Relaxed structures: I4/mmm In(101) on P-6m2 MoP(10-11)

6 cells of In(101) on 4 of MoP(10-11), with [11-1] along [1-210]; the film is strained by −1.5% and −2.9% in the plane and +3.7% along its normal. The learned potential PET-MAD placed the film on the substrate, for up to three pairs of terminations. DFT then relaxed up to 6 Å on each side of the interface, with the rest of the substrate held and the rest of the film rigid, and the same atoms of each slab alone.

The interface (In30Mo24P24), relaxed in r2SCAN+rVV10:
78
Lattice="3.2292 0 0 0 16.9389 0 0 0 38.4" pbc="T T F"
P 3.227 1.174 7.083
P 1.612 5.409 7.083
P 3.227 9.643 7.083
P 1.612 13.878 7.083
Mo 3.227 3.618 7.593
Mo 1.613 7.853 7.593
Mo 3.227 12.088 7.593
Mo 1.613 16.322 7.593
P 1.612 2.971 9.224
P 3.226 7.205 9.224
P 1.612 11.44 9.224
P 3.226 15.675 9.224
Mo 3.227 1.138 9.584
Mo 1.613 5.373 9.584
Mo 3.227 9.608 9.584
Mo 1.613 13.843 9.584
P 1.612 0.536 11.316
P 3.227 4.77 11.316
P 1.612 9.005 11.316
P 3.227 13.24 11.316
Mo 1.614 2.959 11.674
Mo 3.228 7.194 11.674
Mo 1.614 11.428 11.674
Mo 3.228 15.663 11.674
P 0 2.381 13.421
P 1.613 6.608 13.431
P 3.227 10.851 13.42
P 1.614 15.078 13.431
Mo 1.615 0.562 13.755
Mo 3.228 4.8 13.765
Mo 1.611 9.031 13.755
Mo 3.228 13.269 13.765
P 1.615 4.227 15.515
P 3.224 8.452 15.481
P 1.613 12.697 15.514
P 0.002 16.922 15.482
Mo 0.002 2.403 15.855
Mo 1.609 6.636 15.884
Mo 3.226 10.873 15.855
Mo 1.618 15.106 15.884
P 1.621 1.73 17.613
P 1.606 10.199 17.612
P 3.221 5.983 17.684
P 0.004 14.453 17.683
Mo 1.611 4.138 17.911
Mo 3.215 8.407 17.864
Mo 1.615 12.607 17.91
Mo 0.012 16.877 17.865
In 0.033 2.208 19.874
In 3.195 10.679 19.872
In 1.579 7.813 20.181
In 1.655 16.282 20.184
In 0.015 5.106 20.327
In 0.023 13.577 20.323
In 0.455 2.15 22.902
In 2.794 10.608 22.899
In 1.335 7.857 23.12
In 1.889 16.331 23.125
In 2.727 5.031 23.245
In 0.439 13.509 23.251
In 0.767 0.514 25.894
In 2.382 3.337 25.894
In 0.767 6.16 25.894
In 2.382 8.984 25.894
In 0.767 11.807 25.894
In 2.382 14.63 25.894
In 2.404 1.449 28.646
In 0.789 4.272 28.646
In 2.404 7.095 28.646
In 0.789 9.919 28.646
In 2.404 12.742 28.646
In 0.789 15.565 28.646
In 0.81 2.377 31.414
In 2.424 5.2 31.414
In 0.81 8.023 31.414
In 2.424 10.847 31.414
In 0.81 13.67 31.414
In 2.424 16.493 31.414

The strained slab of I4/mmm In(101) alone (In30), relaxed in r2SCAN+rVV10:
30
Lattice="3.2292 0 0 0 16.9389 0 0 0 25.6" pbc="T T F"
In 2.424 1.314 7.156
In 0.808 4.136 7.151
In 2.423 6.959 7.153
In 0.807 9.783 7.158
In 2.41 12.607 7.154
In 0.818 15.43 7.152
In 0.789 2.366 9.974
In 2.409 5.187 9.971
In 0.791 8.01 9.975
In 2.404 10.835 9.975
In 0.789 13.658 9.973
In 2.412 16.481 9.973
In 0.758 0.448 12.791
In 2.372 3.271 12.791
In 0.758 6.094 12.791
In 2.372 8.917 12.791
In 0.758 11.741 12.791
In 2.372 14.564 12.791
In 2.394 1.383 15.542
In 0.78 4.206 15.542
In 2.394 7.029 15.542
In 0.78 9.852 15.542
In 2.394 12.675 15.542
In 0.78 15.499 15.542
In 0.8 2.311 18.311
In 2.415 5.134 18.311
In 0.8 7.957 18.311
In 2.415 10.78 18.311
In 0.8 13.603 18.311
In 2.415 16.427 18.311
